Relaxed structures: Fm-3m Ca(100) on Pa-3 PtP2(100)

2 cells of Ca(100) on 1 of PtP2(100), with [010] along [010]; the film is strained by +2.8% and +2.8% in the plane and −4.9% along its normal. The learned potential PET-MAD placed the film on the substrate, for up to three pairs of terminations. DFT then relaxed up to 6 Å on each side of the interface, with the rest of the substrate held and the rest of the film rigid, and the same atoms of each slab alone.

The interface (Ca10P32Pt16), relaxed in r2SCAN+rVV10:
58
Lattice="5.7128 0 0 0 5.7128 0 0 0 48" pbc="T T F"
P 5.02 0.727 7.136
P 3.548 3.588 7.141
Pt 2.9 0.003 7.819
Pt 5.668 2.86 7.817
P 2.221 2.241 8.239
P 0.633 5.098 8.241
P 5.078 2.217 9.962
P 3.492 5.073 9.965
Pt 2.852 2.851 10.574
Pt 0.004 5.709 10.575
P 2.219 0.636 11.183
P 0.638 3.492 11.181
P 5.085 0.628 12.787
P 3.484 3.484 12.787
Pt 2.856 0 13.415
Pt 0 2.856 13.415
P 2.228 2.228 14.043
P 0.628 5.085 14.043
P 5.085 2.228 15.643
P 3.484 5.085 15.643
Pt 0 0 16.271
Pt 2.856 2.856 16.271
P 2.228 0.628 16.899
P 0.628 3.484 16.899
P 5.085 0.628 18.5
P 3.484 3.484 18.5
Pt 2.856 0 19.128
Pt 0 2.856 19.128
P 2.228 2.228 19.756
P 0.628 5.085 19.756
P 5.085 2.228 21.356
P 3.484 5.085 21.356
Pt 0 0 21.984
Pt 2.856 2.856 21.984
P 2.228 0.628 22.612
P 0.628 3.484 22.612
P 5.091 0.64 24.218
P 3.477 3.488 24.218
Pt 2.856 0.003 24.818
Pt 5.708 2.866 24.843
P 2.21 2.224 25.449
P 0.634 5.085 25.452
P 3.493 5.113 27.088
P 5.071 2.284 27.204
Pt 0.001 0.066 27.698
Pt 2.814 2.887 27.688
P 2.233 0.687 28.289
P 0.64 3.633 28.403
Ca 3.872 4.537 29.894
Ca 0.712 1.611 30.301
Ca 3.612 1.559 32.987
Ca 0.774 4.423 32.964
Ca 0.759 1.552 35.569
Ca 3.615 4.408 35.569
Ca 3.617 1.548 38.206
Ca 0.76 4.404 38.206
Ca 0.764 1.546 40.798
Ca 3.621 4.403 40.798

The strained slab of Fm-3m Ca(100) alone (Ca10), relaxed in r2SCAN+rVV10:
10
Lattice="5.7128 0 0 0 5.7128 0 0 0 24" pbc="T T F"
Ca 0.725 1.534 6.782
Ca 3.581 4.391 6.782
Ca 3.576 1.538 9.36
Ca 0.72 4.394 9.36
Ca 0.718 1.543 11.988
Ca 3.574 4.399 11.988
Ca 3.576 1.538 14.626
Ca 0.719 4.395 14.626
Ca 0.723 1.537 17.218
Ca 3.58 4.394 17.218
